Relaxed point defects in ZrMgCu2O4 (Pbcm)

Each is one defect in a periodic cell, named by the atoms that it adds and removes. Nearby atoms may have rearranged, and its site needn't be the most stable one. Unless it was free, the lattice is the bulk crystal's, which may come from another functional.

O in place of one Cu atom (Cu31Mg16O65Zr16, charge -3), loosely relaxed in r2SCAN:
128
Lattice="-12.767 0 0 -6.3835 -11.0567 0 -6.3835 0 11.401" pbc="T T T"
Mg -15.176 -9.693 0.006
Zr -11.853 -9.673 0.039
Zr -18.255 -9.6 0.012
Mg -3.96 -1.395 0.011
Mg -16.731 -6.929 0.054
Zr -11.845 -4.175 0.069
Zr -7.259 -1.403 0.054
Zr -7.238 -6.924 0.723
O -16.742 -10.639 1.027
O -13.563 -10.564 1.018
O -10.355 -10.647 1.014
O -7.151 -10.639 1.022
O -8.978 -7.993 1.02
O -15.08 -7.825 1.005
O -12.011 -7.811 0.982
O -13.545 -5.113 0.996
O -10.339 -5.135 1.02
O -3.951 -5.049 1.005
O -7.131 -4.824 1.005
O -11.968 -2.304 1.017
O -8.793 -2.342 1.011
O -5.569 -2.302 1.001
O -2.366 -2.331 1.014
O -5.477 -7.901 1.063
Cu -19.965 -10.73 2.847
Cu -9.208 -8.084 2.847
Cu -15.021 -7.84 2.846
Cu -10.384 -5.168 2.848
Cu -13.57 -5.125 2.849
Cu -16.668 -4.979 2.845
Cu -7.141 -4.612 2.848
Cu -15.128 -2.364 2.843
Cu -8.717 -2.392 2.847
Cu -5.647 -2.391 2.848
Cu -11.991 -2.262 2.846
Cu -16.71 -10.693 2.853
Cu -13.589 -10.513 2.85
Cu -10.334 -10.521 2.852
Cu -11.905 -7.829 2.85
O -7.355 -6.794 2.852
O -18.249 -7.901 4.644
O -19.919 -10.626 4.672
O -16.75 -10.634 4.677
O -13.565 -10.561 4.682
O -10.36 -10.644 4.69
O -8.98 -7.993 4.675
O -15.082 -7.828 4.687
O -12.013 -7.812 4.719
O -16.718 -5.051 4.685
O -13.545 -5.111 4.702
O -10.347 -5.132 4.676
O -7.136 -4.824 4.692
O -15.142 -2.333 4.674
O -11.967 -2.306 4.676
O -8.797 -2.339 4.683
O -5.574 -2.294 4.694
Zr -7.243 -6.927 4.967
Mg -16.732 -6.928 5.646
Zr -11.848 -4.173 5.639
Zr -7.265 -1.402 5.645
Mg -15.179 -9.69 5.687
Zr -11.856 -9.672 5.669
Zr -18.258 -9.596 5.711
Mg -15.168 -4.152 5.713
Mg -16.731 -1.396 5.689
Zr -13.647 -1.372 5.709
Mg -10.348 -1.374 5.7
Mg -21.562 -9.673 5.757
Mg -10.291 -6.936 5.795
Zr -18.238 -4.19 5.807
Mg -8.762 -4.182 5.761
Zr -13.663 -6.929 5.856
O -19.955 -8.723 6.59
O -18.387 -6.055 6.61
O -8.628 -6.053 6.571
O -16.667 -8.742 6.709
O -13.527 -3.262 6.691
O -10.365 -3.235 6.711
O -15.166 -0.454 6.734
O -11.973 -0.492 6.732
O -8.763 -0.463 6.711
O -5.605 -0.468 6.709
O -13.523 -8.786 6.811
O -10.411 -8.777 6.781
O -15.176 -5.966 6.823
O -11.953 -5.98 6.792
O -16.706 -3.171 6.75
O -7.149 -3.175 6.767
Cu -19.942 -8.636 8.434
Cu -8.589 -6.079 8.415
Cu -16.717 -8.765 8.517
Cu -18.497 -6.076 8.453
Cu -13.489 -3.218 8.512
Cu -10.371 -3.153 8.53
Cu -8.793 -0.453 8.533
Cu -5.58 -0.509 8.54
Cu -10.342 -8.762 8.588
Cu -12.116 -6.082 8.648
Cu -16.752 -3.154 8.571
Cu -7.102 -3.228 8.581
Cu -15.172 -0.461 8.563
Cu -11.966 -0.513 8.561
Cu -13.554 -8.632 8.673
Cu -14.976 -6.078 8.682
O -19.905 -8.79 10.293
O -16.792 -8.782 10.323
O -21.557 -5.968 10.274
O -18.333 -5.98 10.309
O -13.53 -3.173 10.327
O -10.318 -3.172 10.35
O -23.057 -8.748 10.397
O -19.904 -3.27 10.401
O -16.746 -3.241 10.391
O -18.346 -0.488 10.369
O -15.139 -0.466 10.386
O -11.984 -0.467 10.393
O -8.783 -0.449 10.36
O -13.562 -8.719 10.519
O -15.008 -6.056 10.526
O -12.01 -6.062 10.492
Zr -20.04 -6.928 11.236
Mg -15.175 -9.676 11.346
Mg -16.673 -6.937 11.302
Mg -15.14 -4.183 11.337
Zr -11.856 -4.193 11.282
Mg -8.779 -4.154 11.385
Mg -16.725 -1.377 11.396
Zr -7.259 -1.378 11.362

O in place of one Cu atom (Cu31Mg16O65Zr16, charge -2, atomic moments summing to 1 μB), loosely relaxed in r2SCAN:
128
Lattice="-12.767 0 0 -6.3835 -11.0567 0 -6.3835 0 11.401" pbc="T T T"
Mg -15.177 -9.689 0.006
Zr -11.854 -9.673 0.017
Zr -18.258 -9.601 0.03
Mg -3.954 -1.395 0.018
Mg -16.738 -6.927 0.061
Zr -11.843 -4.175 0.077
Zr -7.257 -1.401 0.053
Zr -7.252 -6.927 0.608
O -16.74 -10.636 1.026
O -13.558 -10.567 1.018
O -10.355 -10.636 1.019
O -7.156 -10.637 1.02
O -8.961 -8.001 1.015
O -15.087 -7.827 1.009
O -12.005 -7.817 0.992
O -13.545 -5.112 1
O -10.328 -5.14 1.022
O -3.965 -5.044 1.006
O -7.113 -4.848 1.003
O -11.968 -2.299 1.017
O -8.787 -2.349 1.021
O -5.569 -2.318 1.01
O -2.361 -2.325 1.015
O -5.514 -7.88 1.072
Cu -19.963 -10.734 2.848
Cu -16.707 -10.695 2.849
Cu -13.594 -10.513 2.848
Cu -10.312 -10.543 2.849
Cu -9.073 -8.062 2.849
Cu -15.021 -7.844 2.847
Cu -10.39 -5.151 2.849
Cu -13.563 -5.122 2.848
Cu -16.676 -4.976 2.847
Cu -7.116 -4.726 2.849
Cu -15.12 -2.359 2.845
Cu -8.738 -2.383 2.848
Cu -11.99 -2.259 2.849
Cu -11.966 -7.813 2.851
O -7.541 -6.711 2.851
Cu -5.619 -2.405 2.851
O -18.282 -7.88 4.631
O -19.922 -10.63 4.675
O -16.741 -10.635 4.672
O -13.557 -10.567 4.679
O -10.355 -10.636 4.679
O -8.961 -8 4.683
O -15.086 -7.829 4.685
O -12.004 -7.818 4.709
O -13.547 -5.108 4.697
O -10.332 -5.137 4.676
O -16.732 -5.045 4.688
O -7.115 -4.847 4.695
O -15.131 -2.327 4.675
O -11.967 -2.301 4.68
O -8.789 -2.349 4.676
O -5.57 -2.317 4.691
Zr -7.253 -6.924 5.09
Mg -16.736 -6.926 5.637
Zr -11.844 -4.177 5.629
Zr -7.261 -1.4 5.646
Mg -15.177 -9.689 5.689
Zr -11.853 -9.675 5.683
Zr -18.255 -9.6 5.675
Mg -15.164 -4.15 5.704
Mg -16.72 -1.396 5.68
Zr -13.644 -1.374 5.737
Mg -10.346 -1.375 5.703
Mg -21.56 -9.682 5.766
Zr -13.665 -6.921 5.849
Mg -10.304 -6.937 5.791
Zr -18.226 -4.184 5.842
Mg -8.76 -4.177 5.758
O -19.947 -8.705 6.594
O -18.405 -6.063 6.623
O -8.631 -6.055 6.589
O -16.684 -8.742 6.696
O -13.519 -3.267 6.692
O -10.364 -3.237 6.706
O -11.969 -0.475 6.731
O -8.757 -0.468 6.707
O -5.595 -0.478 6.702
O -15.169 -0.45 6.742
O -13.521 -8.786 6.799
O -10.405 -8.774 6.783
O -15.183 -5.964 6.81
O -11.95 -5.985 6.781
O -16.693 -3.166 6.754
O -7.152 -3.182 6.765
Cu -19.939 -8.633 8.44
Cu -8.61 -6.073 8.434
Cu -16.723 -8.755 8.508
Cu -18.487 -6.078 8.469
Cu -13.493 -3.226 8.514
Cu -10.358 -3.154 8.526
Cu -8.794 -0.461 8.529
Cu -5.573 -0.51 8.537
Cu -10.344 -8.752 8.593
Cu -12.104 -6.081 8.633
Cu -16.743 -3.154 8.576
Cu -7.107 -3.235 8.582
Cu -15.173 -0.465 8.569
Cu -11.96 -0.51 8.561
Cu -13.554 -8.633 8.658
Cu -14.996 -6.072 8.665
O -19.905 -8.788 10.298
O -16.788 -8.776 10.318
O -21.566 -5.966 10.288
O -18.332 -5.983 10.321
O -13.534 -3.182 10.331
O -10.306 -3.166 10.346
O -23.072 -8.744 10.405
O -19.898 -3.272 10.404
O -16.745 -3.24 10.396
O -18.346 -0.475 10.367
O -15.137 -0.47 10.393
O -11.979 -0.476 10.397
O -8.787 -0.448 10.356
O -13.562 -8.704 10.505
O -15.013 -6.057 10.511
O -12.023 -6.064 10.478
Zr -20.046 -6.924 11.245
Mg -15.174 -9.683 11.334
Mg -16.687 -6.939 11.308
Mg -15.141 -4.179 11.341
Zr -11.844 -4.181 11.254
Zr -7.257 -1.376 11.348
Mg -8.777 -4.151 11.395
Mg -16.727 -1.376 11.396

O in place of one Mg atom (Cu32Mg15O65Zr16, charge -2), loosely relaxed in r2SCAN:
128
Lattice="-12.767 0 0 -6.3835 -11.0567 0 -6.3835 0 11.401" pbc="T T T"
Zr -18.099 -9.651 0.016
Mg -8.763 -9.653 0.002
Zr -13.741 -6.989 0.009
Mg -10.354 -6.898 0.001
Mg -3.987 -6.845 0.006
Zr -11.905 -4.203 0.014
Mg -8.806 -4.118 -0.001
Zr -5.518 -4.082 0.002
Mg -2.423 -4.135 0.004
Mg -3.967 -1.347 0.012
Zr -0.89 -1.336 0.016
Mg -10.429 -1.442 0.091
Zr -7.326 -1.255 0.054
O -10.281 -10.587 1.001
O -7.169 -10.554 0.997
O -11.981 -7.794 1.043
O -8.775 -7.803 1.026
O -13.574 -5.059 1.026
O -7.182 -5.035 1.015
O -4.014 -5.023 1.036
O -12.033 -2.34 1.042
O -5.607 -2.256 1.03
O -2.403 -2.308 1.016
O -5.615 -7.793 1.053
O -15.239 -7.608 1.115
O -10.364 -5.084 1.051
O -8.802 -2.303 1.053
O -16.992 -10.803 1.167
O -13.157 -10.673 1.215
Cu -19.884 -10.57 2.816
Cu -10.359 -10.601 2.821
Cu -8.793 -7.808 2.835
Cu -7.191 -5.046 2.836
Cu -15.166 -2.348 2.825
Cu -16.87 -10.731 2.941
Cu -18.374 -7.798 2.875
Cu -11.973 -7.778 2.864
Cu -15.226 -7.72 2.9
Cu -16.733 -5.116 2.857
Cu -13.571 -5.095 2.856
Cu -10.37 -5.1 2.873
Cu -11.98 -2.277 2.863
Cu -8.776 -2.308 2.874
Cu -5.644 -2.222 2.858
Cu -13.376 -10.69 2.98
O -19.906 -10.555 4.645
O -15.202 -2.382 4.642
O -10.412 -10.592 4.65
O -15.203 -7.881 4.715
O -18.354 -7.837 4.708
O -11.978 -7.832 4.694
O -8.799 -7.837 4.656
O -16.739 -5.112 4.691
O -10.392 -5.065 4.702
O -13.531 -5.041 4.695
O -7.171 -5.047 4.668
O -11.938 -2.326 4.691
O -8.773 -2.317 4.703
O -5.614 -2.294 4.692
O -16.752 -10.62 4.752
O -13.572 -10.585 4.782
Zr -13.656 -1.389 5.529
Mg -8.808 -9.668 5.648
Zr -13.675 -6.912 5.634
Mg -3.979 -1.389 5.641
Mg -15.188 -9.677 5.741
Mg -16.738 -6.915 5.737
Mg -10.354 -6.904 5.684
Zr -7.287 -6.906 5.663
Zr -18.241 -4.154 5.689
Mg -15.177 -4.156 5.722
Mg -8.797 -4.147 5.693
Mg -10.354 -1.387 5.718
Zr -18.247 -9.679 5.782
Zr -11.863 -9.675 5.768
Zr -11.867 -4.155 5.815
Zr -7.29 -1.391 5.76
O -15.164 -0.445 6.559
O -19.975 -8.764 6.684
O -13.548 -8.736 6.736
O -10.333 -8.719 6.705
O -18.378 -5.999 6.717
O -15.145 -5.972 6.724
O -11.986 -6.026 6.729
O -8.78 -5.968 6.705
O -7.16 -3.26 6.733
O -16.75 -3.211 6.717
O -13.568 -3.197 6.705
O -10.335 -3.193 6.749
O -12.033 -0.503 6.712
O -5.567 -0.493 6.735
O -16.745 -8.719 6.763
O -8.803 -0.449 6.754
Cu -15.252 -0.785 8.315
Cu -19.82 -8.68 8.501
Cu -10.456 -8.595 8.521
Cu -8.774 -5.939 8.535
Cu -12.013 -0.501 8.542
Cu -16.744 -8.703 8.587
Cu -13.485 -8.724 8.571
Cu -11.984 -6.055 8.562
Cu -18.403 -6.028 8.555
Cu -15.149 -5.95 8.552
Cu -7.173 -3.251 8.567
Cu -16.746 -3.198 8.555
Cu -13.588 -3.157 8.553
Cu -10.338 -3.163 8.574
Cu -8.784 -0.472 8.57
Cu -5.581 -0.504 8.566
O -15.392 -1.025 10.089
O -19.678 -8.621 10.288
O -23.31 -8.525 10.303
O -13.532 -8.755 10.396
O -16.67 -8.709 10.4
O -18.366 -5.99 10.383
O -21.552 -5.925 10.354
O -15.165 -5.941 10.374
O -12.002 -5.937 10.385
O -16.797 -3.267 10.382
O -19.942 -3.217 10.39
O -13.549 -3.185 10.391
O -10.368 -3.173 10.386
O -18.357 -0.471 10.383
O -11.973 -0.465 10.363
O -8.778 -0.446 10.372
O -21.272 -10.814 10.719
Zr -18.247 -9.656 11.395
Zr -13.652 -6.914 11.372

O in place of one Mg atom (Cu32Mg15O65Zr16, charge -4), loosely relaxed in r2SCAN:
128
Lattice="-12.767 0 0 -6.3835 -11.0567 0 -6.3835 0 11.401" pbc="T T T"
Zr -11.866 -9.646 0.009
Mg -10.238 -6.904 0.017
Zr -11.871 -4.172 0.038
Mg -8.757 -4.154 0.013
Mg -3.979 -1.36 0.034
Zr -7.396 -1.233 0.04
Mg -8.787 -9.663 0.131
Mg -10.402 -1.364 0.067
Zr -0.889 -1.318 0.08
Zr -5.531 -4.047 0.238
O -5.532 -7.81 0.926
O -11.951 -7.784 1.048
O -8.635 -7.771 0.967
O -13.539 -5.065 1.025
O -7.173 -5.129 1.026
O -3.965 -5.116 1.023
O -17.105 -10.714 1.112
O -13.358 -10.58 1.136
O -10.332 -10.6 1.065
O -7.212 -10.626 1.075
O -15.142 -7.544 1.128
O -10.334 -5.086 1.064
O -12.01 -2.345 1.086
O -8.826 -2.303 1.094
O -2.391 -2.346 1.069
O -5.609 -2.142 1.098
Cu -18.332 -7.829 2.762
Cu -8.645 -7.744 2.773
Cu -7.206 -5.192 2.84
Cu -19.815 -10.654 2.873
Cu -16.949 -10.7 2.886
Cu -13.39 -10.624 2.933
Cu -10.421 -10.649 2.882
Cu -11.963 -7.844 2.868
Cu -15.188 -7.716 2.898
Cu -16.693 -5.181 2.85
Cu -13.555 -5.086 2.86
Cu -10.321 -5.098 2.891
Cu -15.118 -2.372 2.882
Cu -11.982 -2.299 2.924
Cu -8.813 -2.344 2.895
Cu -5.593 -2.15 2.907
O -18.312 -7.859 4.622
O -8.78 -7.886 4.609
O -16.701 -10.683 4.713
O -19.905 -10.647 4.707
O -10.398 -10.628 4.712
O -15.198 -7.937 4.705
O -11.935 -7.919 4.698
O -16.74 -5.109 4.695
O -13.508 -5.052 4.706
O -10.374 -5.086 4.728
O -7.122 -5.051 4.676
O -15.129 -2.366 4.711
O -8.787 -2.376 4.719
O -5.555 -2.343 4.727
O -13.51 -10.599 4.756
O -11.956 -2.37 4.771
Zr -13.638 -6.958 5.573
Zr -7.255 -6.948 5.572
Zr -18.216 -9.706 5.666
Mg -8.779 -9.706 5.657
Mg -16.712 -6.953 5.723
Mg -10.315 -6.957 5.676
Mg -15.151 -4.187 5.715
Mg -8.776 -4.18 5.722
Mg -16.702 -1.412 5.691
Zr -7.265 -1.413 5.658
Mg -15.158 -9.72 5.753
Zr -18.217 -4.186 5.788
Zr -13.634 -1.429 5.756
Mg -10.33 -1.429 5.753
Zr -11.826 -9.698 5.889
Zr -11.839 -4.206 5.905
O -19.92 -8.773 6.638
O -16.751 -8.782 6.749
O -13.546 -8.764 6.734
O -18.349 -6.068 6.713
O -11.957 -6.135 6.673
O -15.119 -6.028 6.684
O -8.727 -6.023 6.669
O -7.145 -3.265 6.74
O -5.566 -0.552 6.73
O -11.951 -0.488 6.741
O -15.163 -0.45 6.699
O -10.269 -8.747 6.758
O -13.554 -3.268 6.797
O -16.696 -3.234 6.753
O -10.299 -3.222 6.8
O -8.737 -0.492 6.75
Cu -19.943 -8.705 8.478
Cu -15.158 -5.982 8.513
Cu -8.706 -6.001 8.497
Cu -11.972 -5.934 8.503
Cu -15.267 -0.451 8.528
Cu -13.63 -8.909 8.579
Cu -10.033 -8.853 8.611
Cu -16.655 -8.747 8.59
Cu -18.342 -6.035 8.558
Cu -7.136 -3.261 8.581
Cu -16.721 -3.2 8.59
Cu -10.375 -3.181 8.639
Cu -5.563 -0.564 8.551
Cu -11.957 -0.507 8.576
Cu -8.781 -0.463 8.586
Cu -13.511 -3.217 8.654
O -11.891 -7.677 9.748
O -12.204 -5.395 10.243
O -19.647 -8.645 10.26
O -15.146 -5.953 10.321
O -21.528 -5.943 10.31
O -15.261 -0.676 10.309
O -22.667 -8.961 10.435
O -13.724 -9.024 10.411
O -16.685 -8.735 10.415
O -18.314 -5.977 10.385
O -19.92 -3.238 10.403
O -16.757 -3.233 10.41
O -18.38 -0.532 10.355
O -8.809 -0.514 10.403
O -12.006 -0.435 10.393
O -10.392 -3.16 10.462
O -13.568 -3.103 10.489
Zr -13.451 -6.974 11.024
Zr -24.425 -9.582 11.092
Mg -23.063 -6.987 11.235
Zr -20.069 -6.977 11.368
Mg -8.812 -4.146 11.395

O in place of one Zr atom (Cu32Mg16O65Zr15, charge -2), loosely relaxed in r2SCAN:
128
Lattice="-12.767 0 0 -6.3835 -11.0567 0 -6.3835 0 11.401" pbc="T T T"
O -17.601 -9.666 0.028
Mg -15.064 -9.676 -0.001
Zr -11.824 -9.679 0.006
Mg -8.748 -9.676 0.002
Mg -10.304 -6.886 0.025
Mg -8.783 -4.189 0.016
Zr -7.196 -7.07 0.051
Mg -16.756 -6.937 0.132
Zr -13.647 -6.876 0.059
Zr -5.482 -4.203 0.054
O -16.71 -10.514 0.901
O -13.533 -10.606 1.009
O -10.373 -10.638 1.021
O -10.406 -5.069 1.049
O -7.186 -4.976 1.024
O -11.942 -2.296 1.012
O -8.803 -2.266 0.99
O -5.597 -2.281 1.004
O -2.366 -2.324 0.98
O -7.348 -10.666 1.094
O -15.134 -7.88 1.062
O -8.814 -7.855 1.09
O -11.972 -7.835 1.05
O -13.521 -5.059 1.055
O -3.909 -5.029 1.051
O -5.594 -7.397 1.203
Cu -13.546 -10.594 2.829
Cu -10.303 -10.621 2.839
Cu -16.888 -10.361 2.756
Cu -7.153 -5.015 2.846
Cu -15.133 -2.33 2.797
Cu -11.996 -2.334 2.823
Cu -8.785 -2.321 2.812
Cu -5.626 -2.319 2.831
Cu -20.021 -10.589 2.877
Cu -15.178 -7.88 2.882
Cu -8.847 -7.876 2.907
Cu -11.94 -7.785 2.878
Cu -18.345 -7.676 2.95
Cu -16.743 -5.073 2.873
Cu -13.51 -5.051 2.883
Cu -10.405 -5.11 2.869
O -16.808 -10.553 4.599
O -15.187 -2.35 4.636
O -8.779 -2.322 4.643
O -13.572 -10.594 4.656
O -10.325 -10.619 4.668
O -19.932 -10.544 4.711
O -8.835 -7.873 4.746
O -15.153 -7.823 4.707
O -11.975 -7.788 4.713
O -16.751 -5.105 4.702
O -13.553 -5.089 4.719
O -10.363 -5.107 4.703
O -7.183 -5.064 4.687
O -11.974 -2.305 4.65
O -5.621 -2.308 4.665
O -18.359 -7.825 4.766
Mg -15.194 -9.671 5.647
Zr -11.867 -9.673 5.617
Zr -13.679 -1.383 5.596
Mg -10.361 -1.376 5.623
Mg -16.736 -6.907 5.736
Zr -7.3 -6.914 5.686
Zr -18.252 -4.147 5.7
Mg -15.182 -4.149 5.703
Zr -11.865 -4.144 5.702
Mg -8.805 -4.148 5.7
Mg -16.738 -1.393 5.673
Zr -7.302 -1.388 5.725
Mg -21.577 -9.682 5.769
Zr -18.249 -9.677 5.783
Zr -13.677 -6.924 5.812
Mg -10.36 -6.922 5.785
O -5.595 -0.47 6.639
O -13.546 -8.814 6.702
O -16.712 -8.736 6.743
O -18.388 -5.985 6.739
O -16.753 -3.197 6.705
O -13.556 -3.213 6.69
O -10.361 -3.19 6.703
O -7.184 -3.235 6.72
O -15.155 -0.478 6.697
O -11.977 -0.506 6.688
O -8.836 -0.427 6.666
O -19.951 -8.763 6.755
O -10.431 -8.804 6.812
O -11.973 -5.989 6.75
O -8.777 -5.971 6.759
O -15.185 -5.949 6.771
Cu -13.605 -8.77 8.537
Cu -16.725 -3.222 8.533
Cu -13.523 -3.246 8.525
Cu -10.387 -3.185 8.536
Cu -5.572 -0.592 8.46
Cu -11.94 -0.5 8.525
Cu -15.177 -0.427 8.521
Cu -8.843 -0.426 8.504
Cu -19.896 -8.756 8.58
Cu -16.709 -8.73 8.572
Cu -18.389 -5.988 8.573
Cu -15.131 -5.961 8.612
Cu -11.998 -5.97 8.578
Cu -8.769 -5.96 8.59
Cu -7.168 -3.281 8.561
Cu -10.55 -9.017 8.656
O -18.363 -0.875 10.207
O -13.721 -8.684 10.319
O -15.129 -0.412 10.339
O -8.813 -0.44 10.319
O -19.913 -8.743 10.401
O -16.757 -8.714 10.39
O -21.564 -6.026 10.412
O -18.362 -6.016 10.399
O -15.13 -5.97 10.43
O -11.941 -6.001 10.388
O -19.954 -3.31 10.384
O -16.674 -3.26 10.355
O -13.522 -3.229 10.353
O -10.4 -3.224 10.357
O -11.97 -0.459 10.354
O -23.104 -8.846 10.512
Zr -18.25 -4.093 11.343
Mg -16.756 -1.353 11.269
Mg -8.782 -4.104 11.394
Zr -13.648 -1.413 11.351
Mg -10.305 -1.407 11.382
Zr -7.197 -1.22 11.361

O in place of one Zr atom (Cu32Mg16O65Zr15, charge -4), loosely relaxed in r2SCAN:
128
Lattice="-12.767 0 0 -6.3835 -11.0567 0 -6.3835 0 11.401" pbc="T T T"
Zr -5.585 -4.13 0.025
Mg -4.038 -1.367 0.008
Zr -0.911 -1.166 0.032
Zr -7.483 -1.337 0.239
O -16.746 -10.47 0.825
O -10.464 -10.565 0.997
O -13.555 -10.45 1.021
O -15.141 -7.75 1.041
O -12.006 -7.778 0.962
O -8.828 -7.817 1.012
O -10.426 -5.068 1.012
O -7.157 -5.131 0.991
O -13.528 -5.028 1.045
O -3.994 -5.013 1.006
O -2.456 -2.29 1.012
O -12.024 -2.214 1.018
O -5.631 -2.245 1.05
O -7.484 -10.59 1.125
O -5.574 -7.585 1.077
O -8.462 -2.746 1.227
O -9.547 -0.589 1.377
Cu -10.329 -10.621 2.801
Cu -13.634 -10.489 2.841
Cu -8.791 -7.835 2.816
Cu -12.056 -7.747 2.784
Cu -16.79 -5.073 2.825
Cu -10.377 -5.062 2.829
Cu -7.162 -5.079 2.816
Cu -15.194 -2.292 2.824
Cu -11.948 -2.222 2.836
Cu -20.118 -10.587 2.901
Cu -15.116 -7.79 2.854
Cu -18.373 -7.67 2.86
Cu -13.535 -5.084 2.867
Cu -5.635 -2.305 2.871
Cu -8.693 -2.537 2.992
Cu -9.993 -0.113 3.068
O -10.304 -10.661 4.622
O -8.824 -7.869 4.64
O -12.025 -7.752 4.618
O -19.911 -10.563 4.72
O -16.803 -10.607 4.742
O -13.613 -10.634 4.668
O -18.346 -7.86 4.691
O -15.144 -7.824 4.685
O -16.757 -5.081 4.666
O -13.573 -5.078 4.706
O -10.341 -5.082 4.666
O -7.173 -5.014 4.666
O -15.184 -2.346 4.663
O -11.966 -2.276 4.675
O -5.63 -2.297 4.708
O -8.781 -2.333 4.806
Zr -11.866 -9.656 5.465
Zr -7.289 -6.904 5.562
Zr -11.877 -4.146 5.631
Mg -15.194 -9.667 5.67
Mg -8.812 -9.674 5.701
Mg -16.739 -6.904 5.664
Mg -10.356 -6.915 5.677
Zr -18.247 -4.147 5.708
Mg -15.185 -4.145 5.699
Mg -16.739 -1.386 5.683
Zr -13.68 -1.384 5.656
Zr -18.257 -9.677 5.81
Zr -13.675 -6.928 5.82
Mg -8.803 -4.158 5.762
Mg -10.369 -1.391 5.767
Zr -7.288 -1.379 5.837
O -13.513 -8.821 6.648
O -10.436 -8.763 6.607
O -5.559 -0.406 6.613
O -19.979 -8.724 6.68
O -16.713 -8.692 6.711
O -18.39 -6.012 6.683
O -11.953 -5.995 6.682
O -8.764 -6.009 6.688
O -15.21 -5.943 6.726
O -16.748 -3.199 6.732
O -13.546 -3.227 6.703
O -10.412 -3.237 6.741
O -15.175 -0.449 6.686
O -8.826 -0.405 6.741
O -7.155 -3.265 6.765
O -12.016 -0.5 6.757
Cu -10.256 -8.557 8.427
Cu -5.717 -0.54 8.42
Cu -13.658 -8.754 8.474
Cu -16.704 -8.651 8.533
Cu -20.098 -8.65 8.511
Cu -18.405 -5.969 8.523
Cu -11.965 -6.02 8.517
Cu -8.792 -6.018 8.536
Cu -15.115 -0.489 8.511
Cu -15.156 -6 8.563
Cu -10.453 -3.172 8.568
Cu -7.155 -3.197 8.601
Cu -16.723 -3.148 8.575
Cu -13.547 -3.125 8.556
Cu -12.115 -0.587 8.595
Cu -8.826 -0.433 8.565
O -13.831 -8.723 10.245
O -22.857 -8.413 10.164
O -18.574 -0.679 10.179
O -19.945 -8.69 10.33
O -16.813 -8.676 10.34
O -18.376 -5.909 10.347
O -12.007 -5.926 10.325
O -15.168 -0.469 10.318
O -15.156 -5.972 10.37
O -21.53 -5.824 10.36
O -19.98 -3.223 10.42
O -10.448 -3.167 10.376
O -16.714 -3.129 10.41
O -13.587 -3.144 10.385
O -12.106 -0.484 10.415
O -8.915 -0.426 10.367
Mg -16.956 -1.148 11.143
Mg -21.702 -9.541 11.226
Zr -18.314 -9.665 11.309
Zr -20.087 -6.84 11.346
Mg -15.238 -9.634 11.378
Zr -13.544 -7.113 11.365
Mg -16.722 -6.867 11.375
Mg -10.399 -6.916 11.379
Mg -15.159 -4.237 11.376
Mg -8.84 -4.051 11.391
Zr -18.282 -4.034 11.39
